Relaxed surfaces of La6ZnSi2 (Ama2)

Miller indices refer to the conventional cell with roughly a = 9.1 Å, b = 14.1 Å, c = 8.1 Å. A slab's termination, or an adsorbate's site, needn't be the most stable one. Unless it was free, the lattice is the bulk crystal's, which may come from another functional.

A (100) slab (24 La, 8 Si and 4 Zn atoms), relaxed in r2SCAN with the first 18 atoms held:
36
Lattice="8.0951 0 0 4.0475 7.0836 0 0 0 31.8777" pbc="T T F"
La 3.613 0.02 12.392
Zn 8.204 0.41 12.392
La 6.287 3.182 12.392
La 10.229 3.745 12.392
La 5.014 5.269 14.443
La 6.177 0 14.678
Si 4.04 2.3 14.684
Si 8.088 4.784 14.673
La 9.061 1.815 14.913
La 6.181 3.338 16.964
La 2.239 3.901 16.964
Zn 4.157 6.674 16.964
La 7.66 7.063 16.964
La 9.061 1.815 19.015
Si 4.04 2.3 19.245
La 6.177 0 19.25
Si 8.088 4.784 19.256
La 5.014 5.269 19.485
Zn 4.368 6.443 7.668
La 2.3 3.952 8.097
La 7.634 7.056 8.146
La 6.151 3.441 8.177
La 9.006 1.688 9.796
La 6.226 0.025 10.02
Si 4.018 2.332 10.112
Si 8.137 4.767 10.139
La 5.021 5.328 10.346
La 3.305 0.04 21.43
La 6.422 2.95 21.421
La 10.419 4.123 21.411
Zn 8.074 0.134 21.883
Si 4.013 2.382 23.459
Si 8.101 4.774 23.458
La 5.763 0.06 24.113
La 5.194 5.068 24.084
La 9.239 2.123 24.204

A (031) slab (36 La, 12 Si and 6 Zn atoms), relaxed in r2SCAN with the first 18 atoms held:
54
Lattice="9.1443 0 0 0 14.0578 0 0 0 26.9332" pbc="T T F"
La 0.235 1.749 11.899
La 4.337 1.749 11.899
La 0 12.401 12.013
La 4.572 12.401 12.013
Zn 6.858 0.301 12.681
Si 4.578 9.397 12.923
Si 9.139 9.397 12.923
Si 0.005 4.649 13.029
Si 4.567 4.649 13.029
La 2.286 7.021 13.211
La 6.858 7.034 13.399
Zn 2.286 13.946 13.389
La 2.286 3.11 14.818
La 6.858 3.131 14.783
La 2.286 10.892 14.817
La 6.858 10.722 14.899
La 4.807 13.978 15.034
La 8.909 13.978 15.034
La 0.049 9.044 7.74
La 4.523 9.044 7.74
La 4.614 5.168 7.824
La 9.102 5.168 7.824
Zn 6.858 7.205 8.58
La 2.286 0.034 8.789
Zn 2.286 7.067 8.787
La 6.858 0.047 8.946
Si 0.009 2.307 9.003
Si 4.564 2.307 9.003
Si 0.027 11.838 9.096
Si 4.545 11.838 9.096
La 2.286 3.991 10.639
La 2.286 10.17 10.643
La 6.858 10.192 10.647
La 6.858 3.742 10.723
La 4.663 7.046 10.694
La 9.054 7.046 10.694
La 0.37 8.784 16.062
La 4.202 8.784 16.062
La 4.731 5.344 16.194
La 8.986 5.344 16.194
Zn 6.858 7.605 16.749
Si 0.038 2.243 17.034
Si 4.535 2.243 17.034
Si 0.027 11.69 17.138
Si 4.545 11.69 17.138
La 2.286 14.041 17.42
Zn 2.286 6.759 17.638
La 6.858 13.941 17.58
La 2.286 3.704 18.566
La 2.286 10.209 18.6
La 6.858 10.201 18.586
La 6.858 3.409 18.667
La 5.036 6.783 19.109
La 8.68 6.783 19.109
